Relaxed structures from a DFT study of acac adsorbed on Ir(111)

They can include metastable forms and reference structures, such as a clean host or a free molecule. Learned potentials proposed many of the starting structures, and made any amorphous part.

A slab (C5H7Ir96O2), relaxed in rev-vdW-DF2 with the first 64 atoms held:
110
Lattice="10.9144 0 0 -5.4572 9.4522 0 0 0 30" pbc="T T F"
Ir 1.364 0.788 6
Ir 4.093 0.788 6
Ir 6.822 0.788 6
Ir 9.55 0.788 6
Ir 0 3.151 6
Ir 2.729 3.151 6
Ir 5.457 3.151 6
Ir 8.186 3.151 6
Ir -1.364 5.514 6
Ir 1.364 5.514 6
Ir 4.093 5.514 6
Ir 6.822 5.514 6
Ir -2.729 7.877 6
Ir 0 7.877 6
Ir 2.729 7.877 6
Ir 5.457 7.877 6
Ir 0 0 8.228
Ir 2.729 0 8.228
Ir 5.457 0 8.228
Ir 8.186 0 8.228
Ir -1.364 2.363 8.228
Ir 1.364 2.363 8.228
Ir 4.093 2.363 8.228
Ir 6.822 2.363 8.228
Ir -2.729 4.726 8.228
Ir 0 4.726 8.228
Ir 2.729 4.726 8.228
Ir 5.457 4.726 8.228
Ir -4.093 7.089 8.228
Ir -1.364 7.089 8.228
Ir 1.364 7.089 8.228
Ir 4.093 7.089 8.228
Ir 0 1.575 10.456
Ir 2.729 1.575 10.456
Ir 5.457 1.575 10.456
Ir 8.186 1.575 10.456
Ir -1.364 3.938 10.456
Ir 1.364 3.938 10.456
Ir 4.093 3.938 10.456
Ir 6.822 3.938 10.456
Ir -2.729 6.301 10.456
Ir 0 6.301 10.456
Ir 2.729 6.301 10.456
Ir 5.457 6.301 10.456
Ir -4.093 8.665 10.456
Ir -1.364 8.665 10.456
Ir 1.364 8.665 10.456
Ir 4.093 8.665 10.456
Ir 1.364 0.788 12.684
Ir 4.093 0.788 12.684
Ir 6.822 0.788 12.684
Ir 9.55 0.788 12.684
Ir 0 3.151 12.684
Ir 2.729 3.151 12.684
Ir 5.457 3.151 12.684
Ir 8.186 3.151 12.684
Ir -1.364 5.514 12.684
Ir 1.364 5.514 12.684
Ir 4.093 5.514 12.684
Ir 6.822 5.514 12.684
Ir -2.729 7.877 12.684
Ir 0 7.877 12.684
Ir 2.729 7.877 12.684
Ir 5.457 7.877 12.684
Ir -1.359 2.363 14.901
Ir 1.37 2.358 14.893
Ir 4.104 2.364 14.894
Ir 6.833 2.384 14.919
Ir 0 4.727 14.892
Ir 2.736 4.729 14.888
Ir 5.472 4.73 14.918
Ir 8.179 4.728 14.919
Ir -1.377 7.075 14.901
Ir 1.369 7.086 14.901
Ir 4.112 7.081 14.914
Ir 6.822 7.075 14.919
Ir -5.432 9.434 14.932
Ir -2.741 9.433 14.92
Ir 0.004 9.445 14.89
Ir 2.745 9.446 14.896
Ir 0.007 1.594 17.078
Ir 2.751 1.595 17.073
Ir 5.467 1.555 17.066
Ir 8.211 1.551 17.075
Ir -1.327 3.938 17.081
Ir 1.377 3.934 17.078
Ir 4.071 3.922 17.067
Ir 6.855 3.905 17.134
Ir 0.019 6.296 17.08
Ir 2.724 6.29 17.079
Ir -4.062 8.698 17.14
Ir -1.308 8.674 17.061
Ir 1.389 8.661 17.08
Ir 4.091 8.661 17.076
Ir -2.703 6.313 17.173
Ir 5.438 6.281 17.164
C -3.426 6.903 19.128
O -3.597 8.268 19.057
O 6.614 3.929 19.222
C 6.066 6.263 19.199
C 6.066 4.921 19.78
H 5.42 6.942 19.777
H -1.498 7.058 20.077
C -2.452 6.539 20.237
H -2.262 5.457 20.269
H 4.339 4.862 20.999
C 5.423 4.686 21.109
H -2.867 6.867 21.209
H 5.591 3.658 21.448
H 5.792 5.409 21.852

A slab (C5H7Ir96O2), relaxed in rev-vdW-DF2 with the first 64 atoms held:
110
Lattice="10.9144 0 0 -5.4572 9.4522 0 0 0 30" pbc="T T F"
Ir 1.364 0.788 6
Ir 4.093 0.788 6
Ir 6.822 0.788 6
Ir 9.55 0.788 6
Ir 0 3.151 6
Ir 2.729 3.151 6
Ir 5.457 3.151 6
Ir 8.186 3.151 6
Ir -1.364 5.514 6
Ir 1.364 5.514 6
Ir 4.093 5.514 6
Ir 6.822 5.514 6
Ir -2.729 7.877 6
Ir 0 7.877 6
Ir 2.729 7.877 6
Ir 5.457 7.877 6
Ir 0 0 8.228
Ir 2.729 0 8.228
Ir 5.457 0 8.228
Ir 8.186 0 8.228
Ir -1.364 2.363 8.228
Ir 1.364 2.363 8.228
Ir 4.093 2.363 8.228
Ir 6.822 2.363 8.228
Ir -2.729 4.726 8.228
Ir 0 4.726 8.228
Ir 2.729 4.726 8.228
Ir 5.457 4.726 8.228
Ir -4.093 7.089 8.228
Ir -1.364 7.089 8.228
Ir 1.364 7.089 8.228
Ir 4.093 7.089 8.228
Ir 0 1.575 10.456
Ir 2.729 1.575 10.456
Ir 5.457 1.575 10.456
Ir 8.186 1.575 10.456
Ir -1.364 3.938 10.456
Ir 1.364 3.938 10.456
Ir 4.093 3.938 10.456
Ir 6.822 3.938 10.456
Ir -2.729 6.301 10.456
Ir 0 6.301 10.456
Ir 2.729 6.301 10.456
Ir 5.457 6.301 10.456
Ir -4.093 8.665 10.456
Ir -1.364 8.665 10.456
Ir 1.364 8.665 10.456
Ir 4.093 8.665 10.456
Ir 1.364 0.788 12.684
Ir 4.093 0.788 12.684
Ir 6.822 0.788 12.684
Ir 9.55 0.788 12.684
Ir 0 3.151 12.684
Ir 2.729 3.151 12.684
Ir 5.457 3.151 12.684
Ir 8.186 3.151 12.684
Ir -1.364 5.514 12.684
Ir 1.364 5.514 12.684
Ir 4.093 5.514 12.684
Ir 6.822 5.514 12.684
Ir -2.729 7.877 12.684
Ir 0 7.877 12.684
Ir 2.729 7.877 12.684
Ir 5.457 7.877 12.684
Ir 0.003 0 14.896
Ir 5.466 0.002 14.895
Ir 8.192 0.018 14.922
Ir 1.366 2.36 14.896
Ir 4.098 2.364 14.888
Ir 6.83 2.372 14.93
Ir 9.542 2.368 14.938
Ir -0.013 4.712 14.921
Ir 2.734 4.724 14.896
Ir 5.471 4.717 14.916
Ir 8.182 4.714 14.929
Ir -1.363 7.079 14.897
Ir 1.372 7.086 14.883
Ir 4.097 7.086 14.896
Ir 6.823 7.083 14.889
Ir -2.724 9.449 14.895
Ir 0.046 1.548 17.078
Ir 5.424 1.548 17.065
Ir 8.213 1.54 17.132
Ir 2.74 1.567 17.081
Ir -1.315 3.929 17.128
Ir 1.399 3.931 17.077
Ir 4.09 3.929 17.077
Ir -2.722 6.343 17.068
Ir 0.02 6.31 17.069
Ir 2.737 6.297 17.077
Ir 5.462 6.309 17.076
Ir 1.366 8.643 17.07
Ir 4.116 8.639 17.076
Ir -4.081 8.658 17.081
Ir -1.349 8.655 17.083
Ir 6.812 3.942 17.18
O 7.92 1.553 19.247
C 7.022 3.798 19.332
O -1.503 4.166 19.251
C 8.267 4.546 19.633
C 7.112 2.379 19.744
H 6.163 4.282 19.814
H 7.269 6.301 20.379
H 5.178 2.024 20.532
H -1.845 6.356 20.462
C -2.732 5.719 20.566
C 6.227 1.913 20.859
H 6.424 0.861 21.094
H -2.783 5.341 21.603
H 6.354 2.543 21.753

A slab (C5H7Ir96O2), relaxed in rev-vdW-DF2 with the first 64 atoms held:
110
Lattice="10.9144 0 0 -5.4572 9.4522 0 0 0 30" pbc="T T F"
Ir 1.364 0.788 6
Ir 4.093 0.788 6
Ir 6.822 0.788 6
Ir 9.55 0.788 6
Ir 0 3.151 6
Ir 2.729 3.151 6
Ir 5.457 3.151 6
Ir 8.186 3.151 6
Ir -1.364 5.514 6
Ir 1.364 5.514 6
Ir 4.093 5.514 6
Ir 6.822 5.514 6
Ir -2.729 7.877 6
Ir 0 7.877 6
Ir 2.729 7.877 6
Ir 5.457 7.877 6
Ir 0 0 8.228
Ir 2.729 0 8.228
Ir 5.457 0 8.228
Ir 8.186 0 8.228
Ir -1.364 2.363 8.228
Ir 1.364 2.363 8.228
Ir 4.093 2.363 8.228
Ir 6.822 2.363 8.228
Ir -2.729 4.726 8.228
Ir 0 4.726 8.228
Ir 2.729 4.726 8.228
Ir 5.457 4.726 8.228
Ir -4.093 7.089 8.228
Ir -1.364 7.089 8.228
Ir 1.364 7.089 8.228
Ir 4.093 7.089 8.228
Ir 0 1.575 10.456
Ir 2.729 1.575 10.456
Ir 5.457 1.575 10.456
Ir 8.186 1.575 10.456
Ir -1.364 3.938 10.456
Ir 1.364 3.938 10.456
Ir 4.093 3.938 10.456
Ir 6.822 3.938 10.456
Ir -2.729 6.301 10.456
Ir 0 6.301 10.456
Ir 2.729 6.301 10.456
Ir 5.457 6.301 10.456
Ir -4.093 8.665 10.456
Ir -1.364 8.665 10.456
Ir 1.364 8.665 10.456
Ir 4.093 8.665 10.456
Ir 1.364 0.788 12.684
Ir 4.093 0.788 12.684
Ir 6.822 0.788 12.684
Ir 9.55 0.788 12.684
Ir 0 3.151 12.684
Ir 2.729 3.151 12.684
Ir 5.457 3.151 12.684
Ir 8.186 3.151 12.684
Ir -1.364 5.514 12.684
Ir 1.364 5.514 12.684
Ir 4.093 5.514 12.684
Ir 6.822 5.514 12.684
Ir -2.729 7.877 12.684
Ir 0 7.877 12.684
Ir 2.729 7.877 12.684
Ir 5.457 7.877 12.684
Ir 1.373 2.355 14.892
Ir 4.107 2.35 14.915
Ir 6.814 2.35 14.925
Ir 9.55 2.357 14.891
Ir -2.722 4.725 14.893
Ir 0.003 4.728 14.886
Ir 2.731 4.723 14.889
Ir 5.463 4.722 14.896
Ir -4.083 7.088 14.897
Ir -1.356 7.105 14.92
Ir 1.366 7.099 14.911
Ir 4.095 7.088 14.898
Ir -5.452 9.449 14.895
Ir -2.715 9.447 14.911
Ir 0.001 9.448 14.945
Ir 2.719 9.442 14.921
Ir 0.007 1.571 17.078
Ir 2.698 1.584 17.067
Ir 5.482 1.597 17.131
Ir 8.229 1.582 17.074
Ir -1.352 3.928 17.079
Ir 1.375 3.929 17.075
Ir 6.84 3.95 17.078
Ir 4.098 3.955 17.071
Ir 0.01 6.247 17.062
Ir -2.727 6.282 17.078
Ir 2.753 6.276 17.072
Ir 5.471 6.293 17.083
Ir -4.099 8.65 17.077
Ir 1.403 8.655 17.133
Ir 4.125 8.655 17.077
Ir -1.371 8.64 17.183
O 1.275 8.401 19.243
O 5.234 1.517 19.26
C -1.116 8.722 19.339
C 4.279 0.733 19.562
C 0.165 8.124 19.764
H -1.964 8.22 19.82
H 2.221 0.702 20.24
H 2.977 2.338 20.161
C 3.145 1.277 20.386
H -0.427 6.276 20.606
C 0.149 7.167 20.915
H 1.168 6.864 21.178
H 3.439 1.188 21.45
H -0.369 7.599 21.785

A slab (C5H7Ir96O2), relaxed in rev-vdW-DF2 with the first 64 atoms held:
110
Lattice="10.9144 0 0 -5.4572 9.4522 0 0 0 30" pbc="T T F"
Ir 1.364 0.788 6
Ir 4.093 0.788 6
Ir 6.822 0.788 6
Ir 9.55 0.788 6
Ir 0 3.151 6
Ir 2.729 3.151 6
Ir 5.457 3.151 6
Ir 8.186 3.151 6
Ir -1.364 5.514 6
Ir 1.364 5.514 6
Ir 4.093 5.514 6
Ir 6.822 5.514 6
Ir -2.729 7.877 6
Ir 0 7.877 6
Ir 2.729 7.877 6
Ir 5.457 7.877 6
Ir 0 0 8.228
Ir 2.729 0 8.228
Ir 5.457 0 8.228
Ir 8.186 0 8.228
Ir -1.364 2.363 8.228
Ir 1.364 2.363 8.228
Ir 4.093 2.363 8.228
Ir 6.822 2.363 8.228
Ir -2.729 4.726 8.228
Ir 0 4.726 8.228
Ir 2.729 4.726 8.228
Ir 5.457 4.726 8.228
Ir -4.093 7.089 8.228
Ir -1.364 7.089 8.228
Ir 1.364 7.089 8.228
Ir 4.093 7.089 8.228
Ir 0 1.575 10.456
Ir 2.729 1.575 10.456
Ir 5.457 1.575 10.456
Ir 8.186 1.575 10.456
Ir -1.364 3.938 10.456
Ir 1.364 3.938 10.456
Ir 4.093 3.938 10.456
Ir 6.822 3.938 10.456
Ir -2.729 6.301 10.456
Ir 0 6.301 10.456
Ir 2.729 6.301 10.456
Ir 5.457 6.301 10.456
Ir -4.093 8.665 10.456
Ir -1.364 8.665 10.456
Ir 1.364 8.665 10.456
Ir 4.093 8.665 10.456
Ir 1.364 0.788 12.684
Ir 4.093 0.788 12.684
Ir 6.822 0.788 12.684
Ir 9.55 0.788 12.684
Ir 0 3.151 12.684
Ir 2.729 3.151 12.684
Ir 5.457 3.151 12.684
Ir 8.186 3.151 12.684
Ir -1.364 5.514 12.684
Ir 1.364 5.514 12.684
Ir 4.093 5.514 12.684
Ir 6.822 5.514 12.684
Ir -2.729 7.877 12.684
Ir 0 7.877 12.684
Ir 2.729 7.877 12.684
Ir 5.457 7.877 12.684
Ir -1.36 2.359 14.896
Ir 1.366 2.358 14.888
Ir 4.095 2.354 14.895
Ir 6.828 2.358 14.883
Ir -2.723 4.745 14.922
Ir 0.003 4.726 14.896
Ir 2.734 4.724 14.895
Ir 5.467 4.73 14.897
Ir -4.084 7.098 14.929
Ir -1.373 7.093 14.938
Ir 1.366 7.087 14.896
Ir 4.099 7.091 14.889
Ir -5.442 9.444 14.916
Ir -2.732 9.44 14.931
Ir -0.013 9.438 14.922
Ir 2.734 9.45 14.895
Ir 0.007 1.583 17.077
Ir 2.735 1.618 17.065
Ir 5.476 1.585 17.07
Ir 8.194 1.571 17.077
Ir -1.34 3.912 17.077
Ir 1.377 3.933 17.081
Ir 4.109 3.93 17.083
Ir 6.824 3.916 17.069
Ir -2.695 6.263 17.128
Ir 0.047 6.275 17.078
Ir 2.74 6.294 17.081
Ir 5.425 6.275 17.067
Ir -1.32 8.659 17.132
Ir 1.397 8.657 17.076
Ir 4.089 8.657 17.076
Ir -4.101 8.671 17.181
O -1.473 8.906 19.245
O -2.994 6.314 19.251
C -3.867 8.568 19.333
C -3.903 7.114 19.621
H -4.713 9.072 19.815
C -2.589 9.188 19.75
H 5.812 5.515 20.405
H 4.987 7.117 20.359
C 5.938 6.597 20.536
H 2.204 1.569 20.582
C 2.837 0.716 20.883
H 3.847 1.074 21.11
H 6.244 6.798 21.579
H 2.372 0.269 21.776

A slab (C5H7Ir96O2), relaxed in rev-vdW-DF2 with the first 64 atoms held:
110
Lattice="10.9144 0 0 -5.4572 9.4522 0 0 0 30" pbc="T T F"
Ir 1.364 0.788 6
Ir 4.093 0.788 6
Ir 6.822 0.788 6
Ir 9.55 0.788 6
Ir 0 3.151 6
Ir 2.729 3.151 6
Ir 5.457 3.151 6
Ir 8.186 3.151 6
Ir -1.364 5.514 6
Ir 1.364 5.514 6
Ir 4.093 5.514 6
Ir 6.822 5.514 6
Ir -2.729 7.877 6
Ir 0 7.877 6
Ir 2.729 7.877 6
Ir 5.457 7.877 6
Ir 0 0 8.228
Ir 2.729 0 8.228
Ir 5.457 0 8.228
Ir 8.186 0 8.228
Ir -1.364 2.363 8.228
Ir 1.364 2.363 8.228
Ir 4.093 2.363 8.228
Ir 6.822 2.363 8.228
Ir -2.729 4.726 8.228
Ir 0 4.726 8.228
Ir 2.729 4.726 8.228
Ir 5.457 4.726 8.228
Ir -4.093 7.089 8.228
Ir -1.364 7.089 8.228
Ir 1.364 7.089 8.228
Ir 4.093 7.089 8.228
Ir 0 1.575 10.456
Ir 2.729 1.575 10.456
Ir 5.457 1.575 10.456
Ir 8.186 1.575 10.456
Ir -1.364 3.938 10.456
Ir 1.364 3.938 10.456
Ir 4.093 3.938 10.456
Ir 6.822 3.938 10.456
Ir -2.729 6.301 10.456
Ir 0 6.301 10.456
Ir 2.729 6.301 10.456
Ir 5.457 6.301 10.456
Ir -4.093 8.665 10.456
Ir -1.364 8.665 10.456
Ir 1.364 8.665 10.456
Ir 4.093 8.665 10.456
Ir 1.364 0.788 12.684
Ir 4.093 0.788 12.684
Ir 6.822 0.788 12.684
Ir 9.55 0.788 12.684
Ir 0 3.151 12.684
Ir 2.729 3.151 12.684
Ir 5.457 3.151 12.684
Ir 8.186 3.151 12.684
Ir -1.364 5.514 12.684
Ir 1.364 5.514 12.684
Ir 4.093 5.514 12.684
Ir 6.822 5.514 12.684
Ir -2.729 7.877 12.684
Ir 0 7.877 12.684
Ir 2.729 7.877 12.684
Ir 5.457 7.877 12.684
Ir 2.732 0 14.902
Ir -1.352 2.378 14.911
Ir 1.367 2.383 14.909
Ir 4.09 2.364 14.897
Ir 6.825 2.361 14.892
Ir 0.007 4.732 14.916
Ir 2.719 4.718 14.897
Ir 5.463 4.721 14.901
Ir -4.055 7.064 14.943
Ir -1.354 7.082 14.92
Ir 1.37 7.076 14.897
Ir 4.099 7.075 14.892
Ir -5.447 9.449 14.895
Ir 0.004 9.445 14.889
Ir 2.735 9.442 14.89
Ir -2.702 4.721 14.951
Ir 0.014 1.52 17.063
Ir 8.174 1.536 17.067
Ir 2.733 1.579 17.086
Ir 5.464 1.57 17.081
Ir -1.385 3.851 17.108
Ir 4.082 3.929 17.087
Ir 6.785 3.912 17.077
Ir 0.037 6.335 17.118
Ir 2.763 6.301 17.066
Ir 5.455 6.288 17.082
Ir 4.104 8.648 17.077
Ir -4.081 8.66 17.084
Ir -1.356 8.706 17.07
Ir 1.377 8.668 17.071
Ir 1.35 3.953 17.226
Ir -2.71 6.299 17.163
O -0.869 3.68 19.054
C 0.335 4.349 19.151
C 0.058 5.877 19.16
O -2.352 6.269 19.254
H 0.878 6.394 19.683
C -1.24 6.198 19.828
H 1.393 2.741 20.128
C 1.201 3.812 20.277
H 2.16 4.345 20.323
H 0.673 3.935 21.241
C -1.227 6.467 21.3
H -0.666 7.399 21.478
H -2.247 6.571 21.688
H -0.691 5.666 21.832
